Relaxed surfaces of GaN (Pm-3n)

Miller indices refer to the conventional cell with roughly a = 5.5 Å. A slab's termination, or an adsorbate's site, needn't be the most stable one. Unless it was free, the lattice is the bulk crystal's, which may come from another functional.

A (110) slab (18 Ga and 18 N atoms), relaxed in r2SCAN:
36
Lattice="5.5093 0 0 0 7.7913 0 0 0 23.6791" pbc="T T F"
N 0 4.824 7.003
N 2.755 6.863 7.003
Ga 2.755 0.817 7.309
Ga 0 3.079 7.309
Ga 1.377 5.843 7.863
Ga 4.132 5.843 7.863
N 1.377 1.948 7.997
N 4.132 1.948 7.997
Ga 0 0.921 8.948
Ga 2.755 2.975 8.948
N 2.755 4.879 8.897
N 0 6.808 8.897
Ga 2.755 4.896 10.847
Ga 0 6.791 10.847
N 0 0.96 10.88
N 2.755 2.935 10.88
Ga 1.377 1.948 11.84
Ga 4.132 1.948 11.84
N 1.377 5.843 11.84
N 4.132 5.843 11.84
N 2.755 0.96 12.799
N 0 2.935 12.799
Ga 0 4.896 12.832
Ga 2.755 6.791 12.832
Ga 2.755 0.921 14.731
Ga 0 2.975 14.731
N 0 4.879 14.782
N 2.755 6.808 14.782
N 1.377 1.948 15.682
N 4.132 1.948 15.682
Ga 1.377 5.843 15.816
Ga 4.132 5.843 15.816
Ga 0 0.817 16.37
Ga 2.755 3.079 16.37
N 2.755 4.824 16.676
N 0 6.863 16.676

A (211) slab (30 Ga and 30 N atoms), relaxed in r2SCAN:
60
Lattice="7.7913 0 0 0 9.5423 0 0 0 24.0612" pbc="T T F"
N 6.796 2.424 7.02
N 0.995 7.196 7.02
Ga 0.855 2.53 7.298
Ga 6.936 7.301 7.298
N 1.968 3.92 7.533
N 5.823 8.691 7.533
Ga 6.036 3.876 7.758
Ga 1.755 8.647 7.758
Ga 6.712 0.773 7.999
Ga 1.08 5.544 7.999
N 0.943 0.79 8.105
N 6.848 5.561 8.105
Ga 2.92 3.948 9.187
Ga 4.872 8.719 9.187
N 4.877 3.982 9.253
N 2.914 8.753 9.253
Ga 1.956 0.812 9.807
N 5.808 0.791 9.764
N 1.983 5.563 9.764
Ga 5.835 5.583 9.807
N 2.925 2.387 10.359
Ga 4.86 2.367 10.364
Ga 2.931 7.138 10.364
N 4.866 7.158 10.359
Ga 6.812 0.785 11.439
Ga 0.979 5.556 11.439
N 0.968 0.795 11.474
N 6.824 5.566 11.474
Ga 1.936 2.386 12.031
N 5.859 2.386 12.031
N 1.932 7.157 12.031
Ga 5.855 7.157 12.031
N 0.968 3.976 12.587
Ga 6.812 3.987 12.622
N 6.824 8.747 12.587
Ga 0.979 8.758 12.622
N 2.925 2.384 13.702
Ga 4.86 2.404 13.698
Ga 2.931 7.175 13.698
N 4.866 7.155 13.702
Ga 1.956 3.959 14.254
N 5.808 3.98 14.297
Ga 5.835 8.73 14.254
N 1.983 8.751 14.297
N 4.877 0.789 14.808
N 2.914 5.56 14.808
Ga 2.92 0.824 14.875
Ga 4.872 5.595 14.875
N 0.943 3.982 15.956
N 6.848 8.753 15.956
Ga 6.712 3.998 16.062
Ga 1.08 8.769 16.062
Ga 6.036 0.895 16.304
Ga 1.755 5.666 16.304
N 1.968 0.851 16.528
N 5.823 5.622 16.528
Ga 0.855 2.241 16.763
Ga 6.936 7.013 16.763
N 6.796 2.347 17.041
N 0.995 7.118 17.041

A (111) slab (24 Ga and 24 N atoms), relaxed in r2SCAN:
48
Lattice="7.7913 0 0 3.8956 6.7474 0 0 0 25.0727" pbc="T T F"
N 2.89 0.593 6.991
N 5.832 2.206 6.991
N 2.964 3.948 6.991
Ga 4.754 0.765 7.2
Ga 2.181 2.248 7.2
Ga 4.752 3.734 7.2
Ga 6.852 2.765 8.52
Ga 9.762 4.552 8.52
Ga 6.76 6.178 8.52
N 8.781 2.837 8.574
N 5.858 4.472 8.574
N 8.735 6.186 8.574
N 6.826 1.681 10.151
Ga 8.763 1.687 10.167
Ga 4.87 5.062 10.167
N 10.714 5.071 10.151
N 5.834 6.743 10.151
Ga 9.74 6.746 10.167
Ga 2.924 0.556 11.735
N 4.87 0.57 11.747
N 1.954 2.245 11.747
Ga 5.848 2.255 11.735
Ga 2.915 3.937 11.735
N 4.863 3.933 11.747
N 6.824 2.815 13.325
Ga 8.772 2.81 13.338
Ga 5.839 4.493 13.338
N 9.733 4.502 13.325
N 6.817 6.178 13.325
Ga 8.763 6.192 13.338
Ga 1.947 0.001 14.906
N 5.853 0.005 14.921
N 0.973 1.677 14.921
Ga 6.817 1.685 14.906
Ga 2.924 5.061 14.906
N 4.861 5.066 14.921
N 2.952 0.561 16.499
N 5.829 2.276 16.499
N 2.906 3.91 16.499
Ga 4.927 0.57 16.553
Ga 1.925 2.196 16.553
Ga 4.835 3.982 16.553
Ga 6.935 3.013 17.873
Ga 9.506 4.499 17.873
Ga 6.933 5.982 17.873
N 8.722 2.8 18.082
N 5.855 4.541 18.082
N 8.797 6.154 18.082

A (221) slab (36 Ga and 36 N atoms), relaxed in r2SCAN:
72
Lattice="7.7913 0 0 3.8956 11.6869 0 0 0 24.9585" pbc="T T F"
N 0.928 2.27 6.997
Ga 6.94 2.118 7.249
N 5.866 0.591 7.467
Ga 1.712 0.699 7.664
N 2.97 4.886 7.905
N 4.908 10.731 7.909
Ga 10.835 10.941 8.061
Ga 1.965 3.307 8.247
Ga 4.716 4.748 8.196
N 5.82 3.211 8.368
Ga 4.834 1.522 8.78
N 2.916 1.635 8.806
N 8.718 7.466 8.823
Ga 6.968 7.351 9.126
Ga 9.737 5.878 9.184
N 5.838 5.816 9.316
Ga 6.857 4.186 9.733
N 8.771 4.225 9.691
Ga 4.928 10.045 9.702
N 10.746 10.037 9.742
Ga 9.695 8.444 10.141
N 5.853 8.42 10.23
N 2.903 6.837 10.63
Ga 2.929 0.983 10.658
N 4.87 0.958 10.651
Ga 4.816 6.836 10.668
N 5.855 11.039 11.106
Ga 9.754 11.03 11.116
Ga 8.791 3.574 11.532
N 6.832 3.564 11.57
Ga 6.821 9.444 11.595
N 8.762 9.428 11.555
N 1.954 1.949 12.027
Ga 5.846 1.947 12.02
Ga 0.999 0.321 12.495
N 6.839 0.331 12.473
Ga 2.897 6.171 12.463
N 4.848 6.161 12.486
N 1.942 4.544 12.931
Ga 5.841 4.546 12.938
Ga 2.896 2.919 13.427
N 4.855 2.929 13.388
Ga 8.762 8.736 13.364
N 6.821 8.752 13.403
Ga 5.829 7.15 13.843
N 9.727 7.14 13.852
N 6.817 5.534 14.307
Ga 8.758 5.51 14.301
N 4.889 11.342 14.328
Ga 10.767 11.344 14.291
N 9.729 9.759 14.729
Ga 5.888 9.736 14.818
Ga 4.83 2.307 15.225
N 4.837 8.142 15.216
N 2.916 2.268 15.267
Ga 2.863 8.134 15.256
N 5.849 0.676 15.642
Ga 1.95 0.614 15.774
Ga 8.615 10.829 15.832
N 6.865 10.714 16.136
N 8.771 4.857 16.153
Ga 6.853 4.971 16.179
N 5.867 3.281 16.59
Ga 1.931 3.186 16.711
Ga 6.971 1.744 16.763
Ga 4.748 7.239 16.898
N 2.883 7.449 17.049
N 0.926 1.607 17.054
Ga 2.183 5.794 17.295
N 5.821 5.901 17.492
Ga 4.747 4.375 17.709
N 2.968 4.223 17.962
